Relaxed structures: amorphous Ga13Te69Se18

A learned potential made each cell by melting and quenching, and DFT then relaxed it at 0 K.

A cell of the glass, with its volume free (Ga12Se18Te67), relaxed in r2SCAN+rVV10:
97
Lattice="14.8519 0 0 0 14.8519 0 0 0 14.8519" pbc="T T T"
Te 8.272 6.498 0.309
Te 0.103 11.831 0.394
Te 0.005 0.688 0.51
Te 8.076 2.268 0.596
Ga 2.07 6.398 0.684
Ga 13.344 6.988 0.724
Se 1.341 4.094 0.769
Se 11.796 8.886 0.788
Te 11.81 14.117 0.759
Te 2.384 14.156 1.071
Se 0.54 7.98 1.506
Te 6.963 14.55 1.54
Se 12.355 5.155 1.849
Se 4.243 6.724 1.784
Te 5.35 12.028 2.075
Ga 14.411 4.188 2.545
Te 10.888 1.098 2.568
Te 5.469 3.369 2.691
Te 8.969 7.165 2.932
Te 7.456 10.394 2.895
Te 14.261 1.581 3.221
Te 3.526 8.649 3.341
Ga 6.223 1.005 3.675
Te 8.58 4.467 3.774
Te 12.705 12.368 3.804
Se 1.873 1.399 3.895
Te 13.417 8.724 4.058
Te 1.635 12.149 4.156
Ga 4.245 12.639 4.421
Se 0.431 5.11 4.535
Ga 5.808 9.377 4.622
Te 10.963 14.277 4.816
Se 8.317 1.491 4.933
Ga 2.1 3.477 5.069
Se 4.648 0.026 5.151
Te 4.62 4.25 5.198
Te 2.919 7.23 5.779
Te 6.953 7.412 5.91
Te 11.464 8.097 5.887
Te 10.256 4.585 6
Te 0.651 9.029 6.051
Se 4.713 10.942 6.078
Te 1.108 13.795 6.314
Te 13.074 11.967 6.575
Te 10.607 10.661 7
Te 13.967 2.722 7.174
Te 7.643 1.613 7.398
Te 14.104 6.855 7.49
Te 1.799 2.975 7.68
Te 8.164 4.416 7.85
Te 10.509 0.952 8.087
Te 7.539 8.998 8.102
Te 8.774 13.366 8.067
Te 4.507 14.382 8.446
Te 13.422 0.342 8.581
Te 1.889 6.253 8.652
Te 6.108 11.93 8.666
Te 9.905 7.101 8.816
Te 1.824 12.711 8.824
Te 2.064 9.123 9.088
Te 12.154 5.374 9.554
Se 5.802 3.339 9.735
Te 14.138 9.126 9.745
Te 10.98 9.446 9.951
Te 4.976 5.945 10.088
Te 14.208 11.895 10.223
Te 10.453 2.691 10.607
Te 7.592 12.753 10.892
Te 4.905 8.879 11.135
Te 4.503 0.152 11.155
Te 13.199 1.289 11.373
Te 1.394 3.55 11.471
Te 7.703 8.628 11.543
Ga 6.713 3.539 11.95
Se 9.809 0.608 12.045
Ga 3.515 5.028 12.117
Se 8.301 5.323 12.146
Ga 11.813 6.135 12.069
Ga 2.362 1.223 12.295
Se 10.721 8.253 12.329
Te 0.378 14.372 12.407
Te 3.333 12.232 12.539
Te 11.293 11.973 12.822
Te 7.468 1.128 12.966
Se 2.392 6.941 13.124
Te 10.43 4.154 13.213
Se 13.956 6.421 13.195
Te 6.036 12.134 13.311
Se 5.006 3.958 13.638
Ga 14.74 4.126 13.632
Te 4.73 8.087 13.844
Te 13.19 10.087 13.864
Se 12.923 2.617 13.951
Te 7.542 9.223 14.275
Te 2.298 10.307 14.422
Te 3.826 1.339 14.486
Te 9.526 12.53 14.844

A cell of the glass, with its volume free (Ga14Se18Te70), relaxed in r2SCAN+rVV10:
102
Lattice="15.0719 0 0 0 15.0719 0 0 0 15.0719" pbc="T T T"
Te 2.361 2.684 0.094
Te 12.488 8.967 0.131
Ga 8.779 3.373 0.352
Te 4.053 0.352 0.52
Te 5.19 8.415 0.576
Se 11.106 3.416 0.669
Ga 12.668 14.167 0.75
Te 2.889 6.896 1.137
Te 9.395 11.249 1.367
Ga 9.679 7.251 1.635
Se 8.111 1.491 1.683
Se 13.728 12.218 1.749
Te 7.765 5.426 1.779
Te 5.24 12.093 1.798
Ga 0.986 12.856 1.828
Ga 5.792 1.569 2.255
Se 8.437 9.092 2.576
Se 11.599 0.187 2.72
Te 4.348 3.678 2.75
Te 2.082 10.687 2.842
Te 7.559 13.116 2.885
Se 1.694 14.979 2.908
Se 13.366 2.089 2.958
Te 0.405 4.15 3.11
Te 11.917 7.33 3.093
Te 4.35 7.68 3.707
Te 9.697 3.718 3.783
Te 14.897 6.856 4.035
Se 5.733 0.122 4.192
Te 11.961 11.224 4.181
Ga 14.961 0.946 4.352
Ga 3.448 14.35 4.537
Te 3.954 11.761 4.604
Ga 12.017 13.818 4.631
Te 5.78 4.587 5.041
Te 10.667 5.987 5.219
Te 14.815 10.002 5.224
Te 8.248 7.688 5.315
Te 2.324 6.676 5.466
Te 1.052 2.929 5.555
Te 7.884 2.934 5.748
Se 14.174 14.191 5.702
Te 7.68 11.531 6.051
Te 9.988 14.496 6.21
Te 5.383 8.499 6.39
Te 11.018 10.404 6.72
Te 1.927 9.094 6.788
Te 2.73 0.02 6.993
Te 11.408 1.846 6.994
Te 5.828 13.418 6.997
Te 5.107 2.844 7.429
Te 7.06 6.634 7.673
Te 13.51 9.463 7.67
Ga 13.333 0.255 7.783
Te 1.964 12.548 7.804
Ga 10.911 12.786 8.013
Te 0.055 5.329 8.239
Te 12.498 4.372 8.415
Te 7.627 10.391 8.696
Te 4.461 11.673 8.798
Se 0.019 1.438 8.855
Se 12.859 13.42 9.124
Se 8.839 4.229 9.2
Se 7.966 0.07 9.37
Ga 6.474 3.901 9.411
Te 2.909 6.512 9.517
Te 10.197 7.875 9.677
Te 5.75 1.323 10.058
Te 9.301 12.092 10.081
Te 13.434 2.578 10.521
Te 2.115 9.674 10.453
Te 10.023 0.933 10.647
Te 5.416 6.022 10.7
Te 11.349 10.021 10.782
Te 2.762 2.721 10.96
Te 0.49 5.601 10.987
Te 0.681 12.016 11.014
Ga 9.292 4.741 11.54
Se 14.246 7.708 11.602
Te 6.106 9.972 11.649
Te 8.355 7.239 11.729
Se 11.633 4.779 11.907
Te 5.351 12.756 11.943
Te 2.195 0.333 12.166
Te 14.426 0.228 12.332
Te 3.53 9.217 12.871
Te 7.62 3.474 13.102
Te 9.614 0.413 13.308
Te 5.503 0.574 13.271
Te 3.676 4.119 13.317
Te 14.932 11.538 13.618
Ga 14.367 7.473 14.036
Te 7.869 10.251 13.991
Te 10.945 13.144 14.115
Ga 11.892 5.05 14.251
Te 6.789 12.835 14.343
Te 6.487 6.168 14.385
Se 10.61 7.371 14.448
Se 1.799 12.917 14.607
Se 14.238 5.242 14.766
Te 14.112 1.083 14.952
Te 1.245 8.976 14.99

A cell of the glass, with its volume free (Ga12Se18Te68), relaxed in r2SCAN+rVV10:
98
Lattice="14.9052 0 0 0 14.9052 0 0 0 14.9052" pbc="T T T"
Te 5.317 10.401 0.133
Te 5.801 14.069 0.236
Te 0.451 9.956 0.366
Te 4.943 1.623 1.319
Te 11.198 5.152 1.314
Te 12.618 7.565 1.436
Te 1.963 12.136 1.448
Te 9.964 12.347 1.741
Te 7.236 4.426 2.046
Se 14.735 13.441 2.138
Te 1.7 6.711 2.432
Te 12.23 0.65 2.586
Te 4.089 5.239 2.664
Se 11.86 10.728 2.711
Te 0.826 2.545 2.859
Te 8.768 2.196 2.952
Te 7.853 10.949 3.119
Te 3.479 14.369 3.225
Te 14.712 4.95 3.58
Te 7.868 6.585 3.745
Ga 13.638 11.972 3.73
Te 10.156 14.381 4.059
Se 0.151 9.962 4.198
Te 11.469 7.993 4.34
Te 6.295 14.02 4.773
Te 6.696 1.836 4.872
Se 3.821 9.26 4.919
Te 2.724 2.032 4.953
Te 13.161 2.073 4.991
Te 4.822 5.526 5.322
Te 11.535 5.4 5.392
Ga 2.025 10.622 5.617
Te 8.936 10.889 5.587
Te 2.781 13.149 5.712
Ga 13.507 8.944 5.785
Te 0.389 14.712 5.827
Te 8.801 5.299 5.935
Te 13.158 12.956 6.097
Te 10.625 1.658 6.198
Te 2.369 4.487 6.283
Te 8.308 13.392 6.741
Se 14.79 7.129 6.841
Ga 4.796 9.022 7.05
Se 7.033 8.17 7.433
Se 12.441 10.274 7.468
Te 14.276 3.059 7.738
Te 7.465 1.838 7.883
Se 1.232 10.76 7.94
Te 4.778 1.016 8.086
Se 5.132 11.193 8.178
Te 11.123 8.14 8.257
Se 3.468 7.499 8.498
Ga 1.194 8.419 8.522
Te 10.932 0.642 8.803
Te 3.758 3.418 8.834
Ga 13.395 6.914 8.91
Te 13.656 0.53 9.159
Ga 6.962 9.851 9.187
Te 6.773 5.674 9.255
Te 9.543 5.049 9.47
Te 9.089 11.31 9.532
Ga 3.091 11.373 9.51
Te 12.856 4.455 9.682
Te 2.428 13.871 10.058
Te 12.859 12.724 10.31
Se 14.823 8.033 10.457
Se 7.443 1.738 10.694
Ga 4.137 8.239 10.77
Te 10.336 9.158 10.887
Te 5.725 3.671 11.109
Se 6.505 8.62 11.251
Te 6.525 12.842 11.368
Ga 9.206 3.332 11.456
Se 2.897 10.099 11.491
Se 3.727 6.02 11.739
Se 11.158 2.015 11.873
Te 0.205 12.478 11.88
Te 1.153 3.878 11.979
Te 11.598 6.396 12.136
Te 10.693 13.148 12.335
Te 4.221 14.004 12.405
Ga 6.615 10.592 12.737
Te 14.634 1.596 12.778
Se 8.291 4.173 13.48
Te 13.811 7.32 13.684
Te 9.181 10.063 13.682
Te 13.323 11.066 13.76
Te 5.143 6.198 13.878
Ga 9.789 5.966 14.038
Te 3.324 2.926 14.187
Te 1.796 0.6 14.426
Te 10.914 1.783 14.429
Te 1.026 5.337 14.415
Te 12.31 13.825 14.477
Te 3.521 8.36 14.643
Te 8.487 14.315 14.618
Te 13.184 3.411 14.835
Se 8.469 7.841 14.803

A cell of the glass, with its volume free (Ga14Se18Te70), relaxed in r2SCAN+rVV10:
102
Lattice="15.1407 0 0 0 15.1407 0 0 0 15.1407" pbc="T T T"
Te 3.435 7.523 0.096
Te 10.454 7.076 0.209
Te 11.25 11.309 0.206
Se 12.503 3.634 0.485
Se 13.056 14.548 0.545
Te 4.113 14.145 0.588
Te 14.979 2.698 0.703
Se 8.995 0.075 0.935
Se 0.423 10.7 1.013
Te 7.819 11.351 0.987
Te 4.959 11.557 1.097
Ga 14.376 8.674 1.346
Te 7.025 8.378 1.467
Te 8.084 3.898 1.562
Te 11.754 9.106 1.848
Te 5.887 5.61 2.063
Te 2.487 1.83 2.339
Te 3.213 7.453 2.896
Te 9.787 5.302 3.232
Se 0.505 14.283 3.215
Se 12.005 1.338 3.615
Te 0.491 3.258 3.643
Te 0.048 7.582 3.644
Ga 5.448 8.787 3.557
Te 5.217 1.843 3.761
Te 10.273 13.524 3.792
Te 8.113 11.781 3.921
Te 13.853 12.536 3.879
Te 6.095 14.228 3.964
Ga 14.338 0.967 4.063
Te 4.632 11.195 4.208
Te 7.984 1.015 4.609
Te 12.527 7.183 4.609
Ga 6.284 5.564 4.736
Se 4.025 4.655 5.279
Te 0.608 10.402 5.298
Te 8.447 4.277 5.449
Se 6.394 7.809 5.509
Te 9.4 9.081 5.737
Ga 11.885 1.621 5.976
Te 12.082 9.842 6.092
Te 13.877 5.265 6.33
Ga 13.936 13.355 6.384
Ga 9.957 13.668 6.429
Se 14.113 0.647 6.539
Te 2.54 8.541 6.497
Te 6.053 1.328 6.849
Te 2.047 1.801 6.836
Te 4.426 10.507 6.97
Te 1.178 12.53 7.133
Se 10.035 0.797 7.206
Te 7.59 12.805 7.276
Te 11.792 3.884 7.353
Te 4.068 3.539 7.563
Te 11.873 12.382 7.704
Te 10.069 7.239 7.757
Te 7.623 6.209 8.447
Te 13.977 7.679 8.456
Te 1.413 6.891 9.084
Se 6.902 1.292 9.258
Ga 1.217 1.506 9.338
Te 6.1 8.629 9.307
Se 14.824 3.376 9.624
Se 15.043 14.632 9.745
Te 8.461 3.446 9.914
Te 1.454 10.789 9.859
Te 8.532 13.022 9.86
Te 13.808 10.15 9.979
Te 12.012 0.969 10.154
Te 9.88 10.654 10.166
Te 3.883 14.259 10.303
Te 4.509 6.776 10.399
Te 4.667 11.106 10.432
Se 3.176 1.599 10.691
Ga 1.509 13.327 10.945
Te 1.092 4.879 11.147
Te 10.056 5.757 11.239
Te 9.523 1.309 11.534
Te 12.488 13.539 11.684
Te 12.789 5.371 11.827
Ga 13.026 2.676 11.923
Te 8.307 9.142 11.973
Te 1.53 9.175 12.321
Te 5.201 3.746 12.4
Te 4.202 10.107 12.943
Te 0.063 1.749 13.027
Te 6.488 6.133 13.007
Te 12.747 10.514 12.962
Se 10.319 13.602 13.006
Te 7.099 11.311 13.116
Se 1.014 13.119 13.358
Te 5.526 14.593 13.412
Ga 14.161 14.542 13.605
Se 11.08 2.351 13.654
Te 8.885 4.919 13.813
Ga 0.108 10.851 13.825
Te 7.437 1.267 14.384
Ga 12.625 5.828 14.533
Ga 10.995 0.055 14.749
Se 14.6 7.139 14.659
Te 3.967 3.191 14.828
Te 1.958 5.193 14.929

A cell of the glass, with its volume free (Ga12Se18Te68), relaxed in r2SCAN+rVV10:
98
Lattice="14.9209 0 0 0 14.9209 0 0 0 14.9209" pbc="T T T"
Se 11.852 14.538 0.156
Te 8.156 13.361 0.264
Ga 13.624 1.353 0.427
Te 14.855 11.659 0.441
Se 0.889 0.358 0.682
Te 5.988 1.585 0.941
Te 12.462 8.134 0.948
Te 2.385 7.713 1.445
Te 5.842 4.498 1.518
Ga 12.801 12.869 1.645
Ga 9.887 14.849 1.615
Se 9.396 2.257 1.808
Te 0.598 5.465 1.904
Te 5.454 7.57 2.122
Se 11.358 11.04 2.145
Te 9.154 5.493 2.175
Te 7.375 11.499 2.263
Te 13.531 3.041 2.492
Te 3.369 13.503 2.528
Te 8.316 8.082 2.619
Te 11.763 6.083 2.994
Te 4.349 1.003 3.173
Se 13.932 14.104 3.37
Ga 9.679 11.801 3.644
Te 2.321 8.943 4.015
Se 9.851 14.178 3.981
Te 0.756 2.088 4.107
Te 4.978 11.762 4.104
Te 2.537 4.302 4.329
Te 14.521 11.084 4.29
Te 7.579 2.782 4.724
Te 4.401 7.204 4.826
Te 11.176 8.295 4.862
Ga 12.153 14.436 4.901
Te 14.013 8.43 5.073
Te 11.665 2.035 5.444
Se 6.327 13.726 5.383
Te 7.398 9.109 5.789
Te 9.298 4.551 6.024
Te 9.639 10.778 6.089
Ga 14.041 2.707 6.251
Se 14.017 5.099 6.343
Se 3.218 11.747 6.468
Te 0.55 12.376 6.548
Ga 1.428 5.251 6.564
Se 3.289 0.983 6.774
Te 7.375 1.006 6.84
Se 12.478 13.035 6.84
Se 5.281 4.515 6.938
Ga 4.472 13.824 6.982
Se 2.626 7.271 7.201
Ga 5.149 2.139 7.759
Te 7.73 5.809 7.926
Te 5.888 9.852 8.052
Se 14.622 1.34 8.152
Te 10.497 6.78 8.161
Te 10.602 1.589 8.346
Te 14.469 8.367 8.533
Ga 12.662 14.823 8.456
Ga 3.919 5.682 8.567
Se 2.136 3.942 8.664
Se 5.735 13.71 9.013
Te 12.702 3.349 9.445
Te 12.616 10.2 9.395
Te 3.275 10.654 9.877
Te 7.922 3.772 10.134
Te 6.937 8.275 10.104
Se 1.908 14.209 10.08
Te 14.605 12.024 10.23
Te 5.443 2.675 10.321
Te 0.421 4.631 10.526
Te 11.067 5.423 10.524
Ga 4.037 13.133 10.562
Te 8.739 12.149 10.709
Te 4.654 6.852 10.808
Te 0.761 7.361 10.894
Te 12.702 13.977 10.942
Te 10.351 1.25 11.258
Te 1.669 1.25 11.712
Te 10.932 8.651 11.655
Te 8.161 14.528 11.944
Te 2.096 10.192 12.327
Te 6.234 10.799 12.385
Te 10.641 11.205 12.73
Te 4.952 13.249 13.021
Te 8.891 7.116 13.145
Se 13.338 2.534 13.276
Te 0.926 13.931 13.446
Te 4.101 1.509 13.648
Te 3.027 5.703 13.739
Te 13.355 10.059 13.664
Te 5.772 5.234 13.763
Te 4.296 9.287 13.792
Te 11.605 4.194 14.113
Te 9.241 2.619 14.193
Te 14.068 6.313 14.54
Te 7.976 9.148 14.667
Te 2.207 3.197 14.804

A cell of the glass, with its volume free (Ga14Se18Te70), relaxed in r2SCAN+rVV10:
102
Lattice="15.0816 0 0 0 15.0816 0 0 0 15.0816" pbc="T T T"
Te 2.052 12.362 0.043
Te 4.332 2.434 0.124
Se 11.491 8.772 0.122
Te 0.053 6.531 0.356
Te 12.87 3.132 0.596
Te 1.503 4.318 1.004
Te 8.212 14.742 1.098
Te 5.137 11.799 1.306
Ga 14.936 0.315 1.363
Te 12.205 0.094 1.579
Se 3.23 0.891 1.928
Te 4.821 8.053 2.079
Te 11.813 5.19 2.154
Te 14.308 10.286 2.312
Te 7.765 12.228 2.252
Te 11.668 12.456 2.308
Te 1.139 13.366 2.438
Te 8.075 8.756 2.491
Te 9.065 3.497 2.552
Te 14.827 2.83 2.704
Te 7.146 1.448 2.932
Te 0.762 8.035 2.929
Te 4.605 5.468 3.021
Te 10.722 9.153 3.45
Te 3.095 9.687 3.822
Te 4.018 1.843 4.168
Te 11.207 2.634 4.408
Te 10.24 0.108 4.668
Te 12.39 12.857 4.999
Te 5.918 13.078 4.963
Te 1.534 5.646 5.229
Te 13.727 10.331 5.347
Te 1.508 2.281 5.416
Te 9.507 5.547 5.535
Se 0.79 14.863 5.505
Te 5.448 5.457 5.645
Te 5.304 10.531 5.589
Te 7.591 7.629 5.817
Te 14.074 6.422 5.896
Te 9.696 9.823 5.944
Te 1.265 10.924 6.13
Se 6.916 1.81 6.345
Se 13.667 2.504 6.509
Ga 8.939 0.648 6.844
Te 3.28 7.173 6.978
Te 4.666 14.544 7.222
Ga 14.524 0.386 7.442
Te 11.085 7.744 7.584
Ga 13.643 4.592 7.746
Se 8.824 13.571 7.817
Ga 9.759 4.371 7.893
Se 12.811 13.961 8.069
Se 10.405 2.035 8.206
Te 1.217 8.931 8.181
Ga 6.384 2.6 8.525
Se 4.032 2.813 8.618
Te 3.58 12.437 8.685
Se 7.506 4.775 8.8
Ga 6.766 14.082 8.826
Te 12.615 9.677 8.921
Se 0.626 4.662 8.974
Se 11.689 5.348 9.048
Te 1.282 0.479 9.4
Te 8.714 10.898 9.709
Se 5.846 12.104 9.891
Te 4.063 6.562 10.174
Te 0.348 11.431 10.247
Ga 12.734 14.986 10.218
Se 6.994 1.001 10.308
Ga 9.372 1.506 10.355
Ga 0.427 2.742 10.429
Ga 3.939 3.952 10.68
Te 0.963 6.976 10.836
Te 7.101 8.96 10.944
Se 10.451 14.503 11.043
Te 13.072 2.312 11.125
Te 11.1 10.637 11.064
Ga 7.982 4.875 11.181
Te 9.162 7.21 11.367
Te 13.384 7.701 11.607
Te 14.831 13.843 11.598
Te 2.737 11.11 11.664
Se 9.773 3.379 11.814
Te 3.749 14.888 12.04
Se 1.972 3.586 12.15
Te 5.89 3.994 12.52
Te 2.286 8.632 12.913
Te 7.341 12.803 12.95
Te 4.557 6.66 12.974
Te 13.215 5.498 13.35
Ga 2.471 1.558 13.475
Te 11.247 15.028 13.621
Te 13.283 12.65 13.93
Te 5.955 10.571 13.97
Te 5.796 15 14.027
Se 0.204 1.055 14.207
Te 10.175 12.398 14.159
Te 8.682 5.724 14.625
Te 14.984 10.478 14.565
Te 9.278 3.043 14.756
Te 8.985 9.346 14.89
Ga 11.205 6.408 14.951
